Relaxed structures: P63/mmc La(0001) on Fm-3m Au(100)

11 cells of La(0001) on 16 of Au(100), with [1-100] along [01-3]; the film is strained by +2.1% and −1.1% in the plane and −0.5% along its normal. The learned potential PET-MAD placed the film on the substrate, for up to three pairs of terminations. DFT then relaxed up to 6 Å on each side of the interface, with the rest of the substrate held and the rest of the film rigid, and the same atoms of each slab alone.

The strained slab of P63/mmc La(0001) alone (La44), relaxed in r2SCAN+rVV10:
44
Lattice="2.9074 5.8147 0 -17.4441 11.6294 0 0 0 21.6" pbc="T T F"
La -3.538 4.163 6.214
La -0.462 6.228 6.225
La -10.411 7.224 6.226
La -3.8 7.76 6.245
La -7.248 9.472 6.213
La -10.736 10.996 6.249
La -14.186 12.565 6.21
La -10.965 14.691 6.232
La -14.368 16.303 6.243
La -0.117 2.481 6.266
La -7.099 5.7 6.26
La -5.665 3.928 9.036
La 0.923 4.473 9.038
La -5.97 7.642 9.037
La -9.377 9.172 9.038
La -2.304 2.331 9.06
La -2.525 5.997 9.127
La -12.854 10.805 9.075
La -6.262 11.297 9.149
La -16.243 12.357 9.127
La -9.643 12.924 9.061
La -13.118 14.452 9.052
La -0.186 2.579 12.319
La -3.622 4.165 12.319
La -7.058 5.751 12.319
La -0.451 6.28 12.319
La -10.494 7.337 12.319
La -3.887 7.865 12.319
La -7.323 9.451 12.319
La -10.759 11.037 12.319
La -14.194 12.623 12.319
La -11.023 14.737 12.319
La -14.459 16.323 12.319
La -2.429 2.424 15.076
La -5.865 4.01 15.076
La 0.743 4.539 15.076
La -2.693 6.125 15.076
La -6.129 7.71 15.076
La -9.565 9.296 15.076
La -13.001 10.882 15.076
La -6.393 11.411 15.076
La -16.437 12.468 15.076
La -9.829 12.996 15.076
La -13.265 14.582 15.076
